Relaxed crystal structures

Ta4W4InSe (I4mm), relaxed in PBEsol:
{"group": "I4mm", "cell": {"a": 3.204, "c": 34.809}, "sites": [["Se", "2a", 0, 0, 0], ["Ta", "2a", 0, 0, 0.5402], ["Ta", "2a", 0, 0, 0.0904], ["W", "2a", 0, 0, 0.6355], ["W", "2a", 0, 0, 0.1798], ["Ta", "2a", 0, 0, 0.7265], ["W", "2a", 0, 0, 0.2736], ["W", "2a", 0, 0, 0.8171], ["Ta", "2a", 0, 0, 0.3633], ["In", "2a", 0, 0, 0.9176]]}

Ta3W14In2Se (Amm2), relaxed in r2SCAN:
{"group": "Amm2", "cell": {"a": 3.187, "b": 3.189, "c": 69.213}, "sites": [["Se", "2a", 0, 0, 0.0002], ["Ta", "2b", 0.5, 0, 0.5202], ["Ta", "2a", 0, 0, 0.0458], ["W", "2b", 0.5, 0, 0.5688], ["W", "2a", 0, 0, 0.0916], ["W", "2b", 0.5, 0, 0.6144], ["W", "2a", 0, 0, 0.1372], ["W", "2b", 0.5, 0, 0.66], ["W", "2a", 0, 0, 0.1827], ["W", "2b", 0.5, 0, 0.7057], ["W", "2a", 0, 0, 0.2283], ["W", "2b", 0.5, 0, 0.7513], ["W", "2a", 0, 0, 0.2739], ["W", "2b", 0.5, 0, 0.797], ["W", "2a", 0, 0, 0.3194], ["W", "2b", 0.5, 0, 0.8426], ["W", "2a", 0, 0, 0.3649], ["Ta", "2b", 0.5, 0, 0.8883], ["In", "2a", 0, 0, 0.4167], ["In", "2a", 0, 0, 0.9562]]}

Ta2W15In2Sb (Amm2), relaxed in r2SCAN:
{"group": "Amm2", "cell": {"a": 3.182, "b": 3.184, "c": 69.84}, "sites": [["Sb", "2a", 0, 0, 0.0002], ["Ta", "2b", 0.5, 0, 0.5269], ["W", "2a", 0, 0, 0.0497], ["W", "2b", 0.5, 0, 0.5722], ["W", "2a", 0, 0, 0.0948], ["W", "2b", 0.5, 0, 0.6173], ["W", "2a", 0, 0, 0.14], ["W", "2b", 0.5, 0, 0.6625], ["W", "2a", 0, 0, 0.1852], ["W", "2b", 0.5, 0, 0.7078], ["W", "2a", 0, 0, 0.2303], ["W", "2b", 0.5, 0, 0.7531], ["W", "2a", 0, 0, 0.2755], ["W", "2b", 0.5, 0, 0.7984], ["W", "2a", 0, 0, 0.3207], ["W", "2b", 0.5, 0, 0.8437], ["W", "2a", 0, 0, 0.3658], ["Ta", "2b", 0.5, 0, 0.8892], ["In", "2a", 0, 0, 0.4172], ["In", "2a", 0, 0, 0.9563]]}
